Relaxed structures from a DFT study of the asymmetric 26.5° grain boundary (7 -12 4)/(-13 -6 2) (Σ19) in L12 Al3Sc

They can include metastable forms and reference structures, such as a clean host or a free molecule. Learned potentials proposed many of the starting structures, and made any amorphous part.

A form of the boundary (315 Al and 105 Sc atoms), relaxed in r2SCAN:
420
Lattice="12.923 0 0.0002 1.2923 18.6826 -0.0024 0.9163 7.0321 30.7542" pbc="T T T"
Sc 0.646 9.341 0
Al 7.108 9.341 0
Al 3.867 16.274 0.127
Al 10.342 16.28 0.118
Sc 5.814 4.5 0.266
Al 12.28 4.495 0.284
Al 2.581 11.465 0.44
Al 9.048 11.452 0.434
Al 5.812 18.377 0.577
Sc 12.29 18.373 0.568
Al 1.284 6.588 0.667
Al 7.755 6.598 0.67
Sc 4.522 13.562 0.873
Al 11.002 13.565 0.86
Al 6.463 1.78 0.999
Al 12.921 1.784 1.037
Al 3.232 8.719 1.11
Sc 9.693 8.708 1.106
Al 12.926 15.645 1.261
Al 6.454 15.658 1.268
Al 8.408 3.881 1.419
Sc 1.931 3.873 1.463
Al 5.164 10.834 1.57
Al 11.631 10.825 1.572
Sc 8.406 17.743 1.718
Al 1.943 17.755 1.708
Al 3.881 5.972 1.801
Al 10.346 5.972 1.804
Al 7.105 12.932 2.028
Sc 13.557 12.934 2.053
Al 2.573 1.156 2.17
Al 9.072 1.167 2.153
Sc 5.821 8.085 2.219
Al 12.274 8.085 2.216
Al 2.568 15.031 2.406
Al 9.043 15.015 2.408
Al 4.531 3.249 2.58
Sc 10.984 3.278 2.61
Al 1.287 10.2 2.657
Al 7.761 10.223 2.653
Al 10.992 17.109 2.827
Al 6.453 5.336 2.946
Sc 4.519 17.12 2.851
Al 12.916 5.35 2.973
Al 3.232 12.339 3.123
Sc 9.706 12.33 3.089
Sc 1.942 7.445 3.312
Al 8.403 7.451 3.332
Al 6.468 19.221 3.323
Al 12.934 19.246 3.357
Al 5.176 14.391 3.58
Al 11.627 14.391 3.608
Sc 7.126 2.636 3.684
Al 0.599 2.647 3.843
Al 3.89 9.571 3.809
Al 10.375 9.612 3.808
Sc 13.554 16.491 3.925
Al 7.092 16.471 3.955
Al 9.041 4.733 4.148
Al 2.599 4.738 4.162
Sc 5.753 11.676 4.325
Al 4.519 6.813 4.439
Sc 10.97 6.843 4.428
Al 9.062 18.62 4.38
Al 12.204 11.685 4.477
Al 2.565 18.6 4.468
Al 6.516 8.975 4.811
Al 7.787 13.691 4.815
Sc 3.223 2.046 4.861
Al 12.882 8.989 4.877
Al 1.191 13.832 4.89
Al 9.749 2.072 4.97
Sc 9.637 15.865 5.048
Al 3.204 15.849 5.056
Sc 1.935 11.115 5.237
Al 8.467 11.089 5.276
Al 5.225 4.065 5.429
Al 11.655 17.9 5.5
Al 11.569 4.163 5.566
Al 0.616 6.232 5.552
Sc 7.047 6.25 5.569
Al 5.144 18.005 5.608
Al 9.115 8.343 5.943
Al 2.604 8.382 5.892
Al 10.382 13.119 5.94
Al 3.782 13.259 6.039
Al 5.783 1.454 6.121
Sc 5.89 15.262 6.249
Sc 13.536 19.987 6.308
Al 7.824 3.492 6.385
Al 12.208 15.114 6.508
Al 7.668 17.49 6.484
Al 1.282 3.619 6.581
Al 14.181 17.037 6.639
Sc 3.3 5.718 6.768
Al 9.642 5.725 6.909
Al 5.105 8.016 6.881
Al 11.598 7.774 7.03
Sc 9.753 19.326 7.043
Al 6.3 12.514 7.064
Al 3.4 19.506 7.099
Al 0.909 9.617 7.343
Sc 7.269 9.812 7.368
Sc 3.867 10.669 7.529
Al 9.994 10.852 7.6
Al 3.324 15.758 7.689
Sc 12.652 12.211 7.822
Al 9.584 16.103 7.799
Al 3.705 2.984 8.008
Al 0.789 6.823 8.09
Al 7.143 7.074 8.207
Al 12.004 17.466 8.196
Sc 10.141 3.235 8.296
Al 5.622 17.131 8.375
Sc 8.747 13.331 8.543
Al 2.483 13.117 8.587
Al 3.021 8.091 8.684
Al 9.463 8.358 8.676
Sc 6.21 4.424 8.757
Al 1.812 18.384 8.873
Al 12.822 4.222 8.959
Al 8.132 18.215 9.04
Al 11.978 9.53 9.153
Al 11.384 14.422 9.194
Sc 5.052 14.316 9.265
Al 5.554 9.321 9.355
Al 4.362 19.33 9.508
Al 8.855 5.522 9.582
Sc 14.009 15.589 9.584
Al 10.784 19.433 9.601
Sc 2.452 5.416 9.701
Al 1.737 10.591 9.689
Al 8.237 10.659 9.808
Al 7.552 15.604 9.792
Al 6.886 20.484 9.858
Al 13.393 20.464 9.936
Sc 11.457 6.718 9.998
Al 4.978 6.712 10.128
Al 4.325 11.702 10.228
Al 10.776 11.826 10.189
Al 3.679 16.706 10.39
Al 1.71 2.848 10.524
Al 8.167 2.969 10.465
Sc 10.17 16.741 10.461
Al 1.084 7.909 10.696
Al 13.376 12.924 10.682
Sc 7.578 7.94 10.791
Al 6.949 12.918 10.835
Al 12.742 17.899 10.97
Al 4.39 4.079 11.117
Al 10.81 4.1 11.055
Sc 6.254 17.869 11.078
Sc 3.644 9.083 11.334
Al 10.162 9.128 11.272
Al 3.016 14.048 11.323
Al 9.499 14.086 11.367
Sc 2.387 18.989 11.631
Al 8.858 19.034 11.612
Al 6.908 5.272 11.67
Al 13.372 5.261 11.686
Sc 12.739 10.277 11.829
Al 6.27 10.259 11.906
Al 12.106 15.217 11.886
Al 5.624 15.222 11.961
Al 4.983 20.177 12.139
Al 9.525 6.435 12.222
Sc 11.435 20.202 12.182
Al 3.048 6.433 12.281
Al 2.383 11.446 12.36
Sc 8.874 11.446 12.434
Al 1.733 16.356 12.477
Al 8.217 16.38 12.556
Sc 7.567 21.335 12.683
Al 14.033 21.335 12.67
Al 12.092 7.612 12.792
Al 5.615 7.603 12.854
Sc 4.969 12.589 12.941
Al 11.449 12.613 12.905
Al 4.324 17.53 13.129
Al 10.805 17.549 13.129
Sc 2.402 3.809 13.245
Al 8.847 3.843 13.213
Al 1.731 8.783 13.403
Al 8.221 8.797 13.419
Sc 14.013 13.744 13.494
Al 7.564 13.756 13.517
Al 6.918 18.714 13.712
Al 13.379 18.707 13.694
Al 4.989 4.975 13.808
Sc 11.435 4.974 13.791
Al 4.328 9.956 13.983
Al 10.812 9.964 13.956
Al 3.672 14.897 14.08
Sc 10.166 14.905 14.087
Al 3.04 19.871 14.277
Al 9.494 19.877 14.262
Al 1.093 6.146 14.369
Sc 7.574 6.152 14.375
Al 6.911 11.116 14.542
Al 13.383 11.126 14.527
Al 12.741 16.064 14.65
Sc 6.261 16.065 14.667
Al 5.629 21.033 14.826
Al 12.092 21.045 14.826
Al 10.162 7.316 14.931
Sc 3.681 7.307 14.952
Al 3.034 12.277 15.094
Al 9.515 12.284 15.106
Sc 2.395 17.22 15.23
Al 8.862 17.231 15.234
Al 1.751 22.197 15.375
Al 8.212 22.197 15.375
Al 6.27 8.479 15.521
Sc 12.737 8.49 15.525
Al 5.617 13.426 15.649
Al 12.099 13.434 15.661
Al 4.97 18.395 15.824
Sc 11.451 18.404 15.803
Al 3.04 4.666 15.929
Al 9.503 4.677 15.929
Al 2.391 9.646 16.105
Sc 8.871 9.645 16.088
Al 1.749 14.585 16.228
Al 8.221 14.594 16.213
Sc 7.558 19.559 16.38
Al 14.04 19.564 16.386
Al 5.638 5.834 16.493
Al 12.092 5.839 16.479
Sc 4.966 10.805 16.668
Al 11.46 10.813 16.675
Al 4.32 15.746 16.799
Al 10.804 15.755 16.772
Al 10.143 20.736 16.947
Al 8.214 6.996 17.043
Sc 3.697 20.737 16.964
Al 1.753 7.004 17.061
Al 7.568 11.954 17.238
Sc 1.119 11.967 17.262
Al 6.911 16.914 17.337
Al 13.401 16.927 17.352
Al 6.286 21.868 17.543
Sc 12.73 21.902 17.51
Al 4.327 8.162 17.626
Al 10.808 8.181 17.626
Al 3.683 13.097 17.85
Sc 10.163 13.121 17.814
Al 9.517 18.107 17.901
Al 3.04 18.099 17.963
Al 1.099 4.376 18.085
Sc 7.565 4.375 18.072
Al 6.915 9.331 18.199
Al 13.399 9.355 18.278
Sc 6.258 14.264 18.321
Al 12.749 14.264 18.395
Al 5.607 19.276 18.533
Al 12.084 19.278 18.474
Sc 3.697 5.508 18.573
Al 10.149 5.534 18.617
Al 9.508 10.489 18.794
Al 8.862 15.451 18.849
Al 3.026 10.493 18.869
Sc 2.393 15.434 18.926
Al 6.274 6.676 19.143
Sc 12.745 6.722 19.124
Al 1.76 20.449 19.069
Al 8.224 20.439 19.085
Al 5.633 11.625 19.388
Al 12.116 11.663 19.432
Sc 11.488 16.627 19.421
Al 4.97 16.583 19.483
Al 10.742 21.632 19.638
Sc 8.878 7.842 19.677
Al 4.322 21.611 19.7
Al 2.39 7.812 19.785
Al 8.183 12.792 19.92
Sc 7.554 17.77 19.964
Al 1.756 12.787 20.074
Al 14.048 17.801 20.059
Al 13.422 22.863 20.231
Sc 4.962 8.97 20.294
Al 6.966 22.742 20.29
Al 11.454 9.005 20.365
Al 10.807 14.008 20.527
Al 4.356 13.884 20.566
Al 10.154 18.998 20.627
Al 1.739 5.247 20.819
Sc 3.675 18.993 20.757
Al 8.246 5.227 20.897
Al 6.895 15.052 20.947
Al 7.58 10.107 20.963
Al 13.395 15.12 21.066
Sc 12.68 20.294 21.054
Al 4.348 6.278 21.154
Al 10.77 6.38 21.247
Sc 1.123 10.122 21.171
Al 6.278 20.189 21.173
Al 9.578 16.39 21.4
Sc 10.08 11.395 21.49
Al 3.749 11.288 21.561
Al 3.154 16.18 21.602
Al 7 7.496 21.715
Al 2.31 21.488 21.797
Al 13.32 7.326 21.883
Sc 8.922 21.286 21.998
Al 5.669 17.353 22.079
Al 12.111 17.619 22.071
Sc 6.386 12.38 22.213
Al 12.649 12.594 22.168
Al 9.51 8.58 22.38
Al 7.989 18.637 22.548
Sc 4.991 22.475 22.459
Al 3.128 8.245 22.559
Al 14.343 18.888 22.665
Al 11.427 22.727 22.747
Sc 2.48 13.499 22.933
Al 5.548 9.608 22.956
Al 11.808 9.953 23.067
Al 5.138 14.858 23.155
Sc 11.265 15.042 23.226
Sc 7.863 15.899 23.388
Al 14.223 16.094 23.412
Al 11.732 6.204 23.656
Sc 5.379 6.384 23.712
Al 8.832 13.196 23.691
Al 3.534 17.937 23.725
Al 5.49 19.985 23.846
Al 10.027 17.694 23.874
Sc 11.832 19.992 23.988
Al 0.951 8.674 24.116
Al 2.924 10.597 24.247
Al 13.85 22.092 24.174
Al 7.464 8.22 24.271
Sc 1.596 5.724 24.447
Al 7.308 22.218 24.37
Sc 9.242 10.449 24.506
Al 9.349 24.257 24.635
Al 11.35 12.452 24.716
Al 4.75 12.592 24.815
Al 6.017 17.367 24.813
Al 12.528 17.329 24.863
Al 9.988 7.705 25.147
Sc 8.085 19.461 25.186
Al 14.516 19.479 25.203
Al 3.563 21.547 25.189
Al 3.477 7.81 25.255
Al 9.907 21.646 25.326
Al 6.665 14.622 25.479
Sc 13.197 14.595 25.518
Sc 5.495 9.845 25.707
Al 11.928 9.862 25.699
Al 5.384 23.639 25.785
Al 13.941 11.878 25.865
Al 7.345 12.019 25.94
Al 2.25 16.722 25.878
Al 8.616 16.736 25.945
Sc 11.909 23.664 25.894
Al 12.567 7.11 26.287
Al 2.928 14.026 26.278
Sc 4.162 18.867 26.327
Al 10.613 18.897 26.317
Al 6.07 7.091 26.375
Sc 9.379 14.035 26.43
Al 6.091 20.977 26.607
Al 12.533 20.972 26.593
Sc 1.578 9.219 26.83
Al 8.04 9.239 26.801
Al 4.757 16.099 26.947
Al 11.242 16.14 26.946
Al 14.533 23.064 26.912
Al 3.505 11.32 27.147
Sc 8.006 23.074 27.071
Al 9.956 11.32 27.175
Al 2.198 6.464 27.398
Al 8.664 6.49 27.432
Al 6.729 18.26 27.423
Sc 13.19 18.266 27.444
Al 11.9 13.372 27.632
Sc 5.426 13.381 27.667
Al 2.217 20.36 27.782
Al 8.679 20.375 27.809
Al 4.14 8.602 27.928
Sc 10.613 8.59 27.904
Al 7.371 15.488 28.102
Al 13.845 15.511 28.098
Sc 4.148 22.433 28.145
Al 10.602 22.462 28.176
Al 6.089 10.696 28.348
Al 12.564 10.679 28.349
Al 2.858 17.626 28.539
Sc 9.311 17.626 28.537
Al 6.06 24.544 28.602
Al 12.559 24.555 28.585
Sc 1.575 12.777 28.703
Al 8.027 12.778 28.727
Sc 6.726 7.968 29.037
Al 13.189 7.955 29.047
Al 4.786 19.739 28.951
Al 11.252 19.739 28.954
Al 3.501 14.885 29.183
Al 9.968 14.876 29.185
Al 6.724 21.829 29.336
Sc 13.202 21.837 29.292
Al 2.206 10.066 29.494
Al 8.678 10.053 29.488
Sc 5.44 17.003 29.649
Al 11.9 16.991 29.646
Al 2.211 23.927 29.718
Al 8.67 23.931 29.757
Al 4.13 12.146 29.895
Sc 10.61 12.149 29.882
Al 7.377 19.113 30.085
Al 13.848 19.122 30.088
Sc 2.842 7.337 30.188
Al 9.32 7.334 30.178
Al 12.551 14.246 30.315
Al 6.084 14.259 30.321
Al 2.852 21.216 30.471
Sc 9.319 21.211 30.489
Al 4.79 9.431 30.637
Al 11.265 9.437 30.628

A form of the boundary (315 Al and 105 Sc atoms), relaxed in r2SCAN:
420
Lattice="12.923 0 -0.0043 1.2923 18.6826 -0.0132 0.8519 7.1033 30.6928" pbc="T T T"
Sc 0.646 9.341 0
Al 7.108 9.341 0
Al 3.874 16.272 0.135
Al 10.346 16.282 0.111
Sc 5.804 4.495 0.272
Al 12.273 4.499 0.276
Al 9.057 11.457 0.439
Al 2.589 11.46 0.456
Al 5.812 18.374 0.578
Sc 12.29 18.371 0.568
Al 1.276 6.591 0.671
Al 7.75 6.593 0.662
Sc 4.525 13.561 0.899
Al 11.011 13.566 0.858
Al 6.459 1.778 0.997
Al 12.918 1.782 1.03
Al 3.226 8.723 1.111
Sc 9.693 8.712 1.122
Al 12.939 15.645 1.259
Al 6.466 15.652 1.276
Al 8.402 3.874 1.409
Sc 1.925 3.872 1.457
Al 5.169 10.834 1.572
Al 11.65 10.823 1.576
Sc 8.407 17.744 1.71
Al 1.947 17.757 1.706
Al 3.865 5.974 1.804
Al 10.334 5.963 1.791
Al 7.124 12.933 2.009
Al 9.065 1.166 2.145
Sc 13.574 12.939 2.059
Al 2.574 1.155 2.167
Sc 5.805 8.079 2.21
Al 12.276 8.085 2.211
Al 2.582 15.022 2.428
Al 9.05 15.015 2.399
Al 4.519 3.245 2.579
Sc 10.981 3.27 2.597
Al 1.293 10.212 2.699
Al 7.751 10.221 2.665
Sc 4.525 17.115 2.849
Al 10.996 17.106 2.82
Al 6.438 5.327 2.928
Al 12.907 5.347 2.958
Sc 9.742 12.321 3.086
Al 3.241 12.333 3.173
Al 8.38 7.427 3.31
Sc 1.929 7.455 3.336
Al 6.464 19.212 3.323
Al 12.938 19.243 3.344
Al 5.203 14.399 3.617
Al 11.649 14.402 3.613
Sc 7.109 2.627 3.681
Al 0.595 2.644 3.828
Al 3.888 9.596 3.782
Al 10.342 9.598 3.798
Sc 13.574 16.495 3.918
Al 7.094 16.468 3.962
Al 9.031 4.706 4.122
Al 2.579 4.735 4.151
Sc 5.812 11.724 4.338
Al 4.498 6.82 4.449
Sc 10.951 6.828 4.407
Al 12.283 11.739 4.433
Al 9.057 18.616 4.366
Al 2.573 18.59 4.461
Al 7.827 13.752 4.707
Al 6.423 8.955 4.812
Sc 3.213 2.043 4.863
Al 12.881 8.961 4.869
Al 1.237 13.832 4.945
Al 9.737 2.062 4.957
Sc 9.652 15.882 5.038
Al 3.237 15.846 5.064
Al 8.437 11.156 5.297
Sc 1.983 11.095 5.365
Al 5.202 4.048 5.454
Al 0.582 6.2 5.55
Sc 7.033 6.21 5.521
Al 11.664 17.9 5.482
Al 11.55 4.148 5.555
Al 5.142 17.974 5.604
Al 9.035 8.222 5.917
Al 2.598 8.367 5.95
Al 10.42 13.186 5.924
Al 5.772 1.429 6.123
Al 3.803 13.236 6.116
Sc 5.941 15.171 6.332
Sc 13.532 19.981 6.27
Al 7.804 3.47 6.383
Al 4.514 10.353 6.522
Al 12.235 15.156 6.5
Al 7.656 17.48 6.468
Al 1.243 3.592 6.561
Sc 10.802 10.375 6.576
Al 1.261 17.064 6.631
Sc 3.23 5.69 6.764
Al 9.587 5.649 6.883
Al 5.123 7.761 6.996
Sc 9.749 19.303 7.023
Al 11.549 7.63 7.068
Al 3.389 19.471 7.083
Al 0.748 9.59 7.345
Sc 7.256 9.745 7.301
Al 3.308 15.782 7.677
Sc 12.764 12.357 7.836
Al 9.525 16.08 7.789
Al 5.979 12.238 7.86
Al 3.682 2.984 7.988
Al 0.778 6.818 8.099
Al 7.334 7.04 8.115
Al 11.965 17.468 8.177
Sc 10.132 3.209 8.283
Sc 8.722 13.25 8.384
Al 5.577 17.171 8.354
Al 9.494 8.522 8.621
Al 2.484 13.139 8.596
Sc 6.168 4.49 8.73
Al 2.969 8.174 8.652
Al 12.8 4.232 8.948
Al 1.77 18.414 8.863
Al 8.095 18.231 9.015
Al 5.394 9.486 9.21
Al 11.96 9.554 9.193
Al 11.331 14.447 9.171
Sc 4.958 14.432 9.348
Al 4.329 19.362 9.501
Al 8.848 5.493 9.593
Al 1.741 10.625 9.618
Sc 13.963 15.617 9.56
Al 10.747 19.435 9.587
Sc 2.432 5.42 9.692
Al 8.165 10.698 9.707
Al 7.518 15.603 9.704
Al 6.851 20.515 9.836
Al 13.359 20.481 9.941
Sc 11.427 6.73 10.004
Al 4.945 6.782 10.047
Al 10.742 11.813 10.06
Al 4.249 11.78 10.192
Al 8.126 2.977 10.438
Al 3.629 16.752 10.389
Sc 10.124 16.758 10.439
Al 1.676 2.866 10.518
Al 1.054 7.948 10.656
Sc 7.538 7.988 10.696
Al 13.332 12.955 10.674
Al 6.896 12.96 10.758
Al 10.785 4.109 11.043
Al 12.7 17.915 10.958
Al 4.372 4.111 11.106
Sc 6.221 17.889 11.057
Sc 3.61 9.123 11.295
Al 10.121 9.141 11.259
Al 2.968 14.095 11.339
Al 9.453 14.096 11.305
Al 6.873 5.307 11.628
Sc 2.349 19.011 11.618
Al 8.817 19.05 11.593
Al 13.342 5.288 11.669
Al 6.222 10.315 11.818
Sc 12.699 10.311 11.818
Al 12.06 15.243 11.865
Al 5.601 15.257 11.964
Al 4.953 20.204 12.122
Al 3.026 6.465 12.243
Al 9.481 6.468 12.194
Sc 11.394 20.22 12.165
Al 2.35 11.472 12.346
Sc 8.824 11.474 12.358
Al 1.684 16.388 12.47
Al 8.182 16.397 12.531
Sc 7.536 21.355 12.661
Al 13.997 21.356 12.657
Al 5.587 7.649 12.788
Al 12.05 7.638 12.764
Sc 4.937 12.634 12.933
Al 11.399 12.642 12.854
Al 4.29 17.565 13.121
Al 10.766 17.565 13.112
Sc 2.37 3.838 13.22
Al 8.807 3.871 13.18
Al 1.697 8.814 13.367
Al 8.177 8.828 13.36
Al 7.532 13.777 13.49
Sc 13.973 13.767 13.464
Al 6.882 18.738 13.695
Al 13.338 18.728 13.678
Al 4.956 5.005 13.772
Sc 11.396 4.998 13.765
Al 4.295 9.998 13.942
Al 10.765 9.994 13.917
Al 3.633 14.93 14.069
Sc 10.122 14.927 14.064
Al 9.457 19.898 14.246
Al 1.06 6.173 14.336
Sc 7.531 6.186 14.332
Al 3.004 19.898 14.256
Al 6.877 11.15 14.496
Al 13.345 11.155 14.5
Sc 6.23 16.089 14.649
Al 12.699 16.086 14.63
Al 5.597 21.059 14.803
Al 12.05 21.067 14.804
Sc 3.65 7.344 14.908
Al 10.119 7.346 14.888
Al 2.996 12.308 15.074
Al 9.471 12.307 15.057
Al 8.822 17.249 15.221
Sc 2.354 17.251 15.218
Al 8.175 22.224 15.336
Al 14.636 22.224 15.331
Al 6.235 8.516 15.477
Sc 12.703 8.514 15.48
Al 5.586 13.458 15.641
Al 12.061 13.457 15.624
Al 4.938 18.419 15.81
Sc 11.407 18.421 15.79
Al 3.007 4.697 15.894
Al 9.46 4.706 15.895
Sc 8.827 9.676 16.049
Al 2.358 9.679 16.068
Al 1.711 14.61 16.198
Al 8.18 14.615 16.202
Al 12.053 5.867 16.442
Sc 7.526 19.579 16.366
Al 13.997 19.592 16.362
Al 5.6 5.867 16.452
Sc 4.935 10.838 16.634
Al 11.424 10.835 16.629
Al 4.292 15.771 16.781
Al 10.762 15.767 16.756
Sc 3.661 20.767 16.933
Al 10.101 20.76 16.926
Al 1.719 7.037 17.02
Al 8.175 7.027 17.003
Sc 1.084 11.998 17.234
Al 7.525 11.988 17.207
Al 6.88 16.937 17.338
Al 13.359 16.95 17.331
Al 6.249 21.893 17.518
Sc 12.687 21.927 17.478
Al 4.291 8.2 17.586
Al 10.767 8.2 17.577
Al 3.658 13.123 17.844
Sc 10.12 13.131 17.765
Al 3.007 18.127 17.934
Al 9.47 18.116 17.91
Al 1.06 4.409 18.041
Sc 7.521 4.41 18.037
Al 6.875 9.367 18.167
Al 13.373 9.377 18.228
Sc 6.233 14.291 18.34
Al 12.707 14.293 18.352
Sc 3.663 5.545 18.533
Al 5.576 19.297 18.504
Al 12.031 19.3 18.455
Al 10.104 5.561 18.576
Al 9.456 10.508 18.734
Al 2.997 10.522 18.833
Sc 2.358 15.454 18.88
Al 8.835 15.45 18.88
Al 1.715 20.477 19.029
Al 6.24 6.715 19.105
Sc 12.708 6.753 19.08
Al 8.184 20.458 19.07
Al 5.604 11.669 19.393
Al 12.089 11.67 19.359
Al 4.936 16.624 19.439
Sc 11.447 16.642 19.403
Sc 8.836 7.876 19.641
Al 10.685 21.654 19.592
Al 2.356 7.85 19.74
Al 4.272 21.655 19.655
Al 8.161 12.805 19.94
Al 1.725 12.81 20.024
Sc 7.519 17.777 20.002
Al 14.003 17.817 20.042
Al 13.381 22.899 20.18
Sc 4.933 9.007 20.259
Al 11.428 9.013 20.309
Al 6.931 22.788 20.26
Al 10.808 13.985 20.506
Al 4.315 13.952 20.638
Sc 3.63 19.035 20.694
Al 10.112 18.983 20.651
Al 1.697 5.284 20.757
Al 8.206 5.25 20.862
Al 7.539 10.162 20.994
Al 6.892 15.067 20.991
Sc 12.625 20.345 21.006
Al 4.31 6.33 21.111
Sc 1.094 10.148 21.138
Al 13.315 15.14 21.08
Al 6.209 20.271 21.105
Al 10.728 6.403 21.197
Sc 10.099 11.333 21.35
Al 3.726 11.318 21.527
Al 3.097 16.211 21.505
Al 9.663 16.279 21.488
Al 6.962 7.534 21.683
Al 13.287 7.351 21.835
Al 2.257 21.533 21.75
Al 12.088 17.59 22.046
Sc 8.889 21.275 21.968
Al 12.573 12.626 22.102
Al 5.563 17.243 22.077
Al 9.48 8.594 22.344
Sc 6.334 12.515 22.314
Sc 4.925 22.556 22.415
Al 3.092 8.297 22.521
Al 7.723 18.725 22.583
Al 14.279 18.947 22.599
Al 11.375 22.781 22.71
Al 9.078 13.527 22.838
Al 5.532 9.685 22.909
Sc 2.293 13.408 22.862
Al 11.748 9.983 23.021
Sc 7.8 16.019 23.397
Al 14.308 16.175 23.353
Al 11.668 6.294 23.615
Al 3.508 18.135 23.63
Sc 5.308 6.462 23.675
Al 9.934 18.004 23.702
Al 5.47 20.116 23.815
Sc 11.827 20.074 23.934
Al 13.796 8.701 24.067
Sc 4.255 15.39 24.122
Al 13.814 22.173 24.137
Al 7.401 8.285 24.23
Al 2.822 10.609 24.198
Al 10.543 15.412 24.176
Al 7.253 22.295 24.315
Sc 1.525 5.783 24.428
Sc 9.116 10.594 24.366
Al 11.254 12.528 24.582
Al 9.285 24.336 24.575
Al 12.459 17.397 24.748
Al 4.637 12.579 24.774
Al 6.022 17.543 24.781
Al 9.915 7.791 25.094
Al 14.474 19.565 25.148
Al 3.507 21.617 25.143
Al 3.393 7.865 25.216
Sc 8.024 19.555 25.177
Al 9.855 21.717 25.244
Sc 13.074 14.67 25.333
Al 6.62 14.609 25.401
Al 11.82 9.919 25.634
Sc 5.405 9.883 25.66
Al 5.32 23.703 25.741
Al 13.82 11.933 25.753
Al 2.176 16.804 25.829
Sc 11.844 23.722 25.835
Al 8.634 16.81 25.886
Al 7.23 12.013 25.991
Al 12.484 7.175 26.237
Al 10.559 18.945 26.249
Al 6 7.149 26.332
Al 2.774 14.026 26.264
Sc 4.106 18.937 26.291
Sc 9.244 14.041 26.36
Al 12.478 21.029 26.547
Al 6.026 21.059 26.576
Al 7.963 9.297 26.736
Sc 1.483 9.27 26.78
Al 4.715 16.167 26.9
Al 11.169 16.169 26.916
Al 14.462 23.12 26.87
Sc 7.948 23.138 27.017
Al 3.408 11.363 27.085
Al 9.854 11.366 27.081
Al 2.119 6.521 27.354
Al 8.593 6.553 27.375
Al 6.677 18.338 27.388
Sc 13.127 18.31 27.362
Al 11.816 13.432 27.525
Sc 5.315 13.444 27.612
Al 2.15 20.417 27.74
Sc 10.532 8.65 27.849
Al 8.619 20.438 27.77
Al 4.061 8.659 27.878
Al 7.306 15.544 28.033
Al 13.764 15.553 27.999
Sc 4.076 22.495 28.101
Al 10.538 22.52 28.119
Al 6.007 10.749 28.299
Al 12.475 10.743 28.27
Al 2.781 17.68 28.487
Sc 9.252 17.686 28.488
Al 12.483 24.61 28.531
Sc 1.483 12.826 28.639
Al 5.992 24.599 28.553
Al 7.932 12.831 28.689
Al 4.723 19.802 28.907
Al 11.192 19.791 28.894
Sc 6.65 8.021 28.988
Al 13.11 8.008 28.992
Al 3.407 14.942 29.122
Al 9.888 14.931 29.126
Sc 13.132 21.893 29.241
Al 6.655 21.891 29.289
Al 2.118 10.12 29.439
Al 8.591 10.113 29.422
Al 11.831 17.042 29.587
Sc 5.364 17.053 29.576
Al 2.139 23.983 29.668
Al 8.598 23.986 29.701
Al 4.045 12.199 29.84
Sc 10.532 12.204 29.799
Al 7.307 19.172 30.036
Al 13.781 19.174 30.027
Sc 2.767 7.394 30.13
Al 9.245 7.391 30.12
Al 12.468 14.305 30.242
Al 6 14.308 30.259
Al 2.784 21.266 30.422
Sc 9.253 21.27 30.426
Al 4.711 9.482 30.587
Al 11.183 9.493 30.563
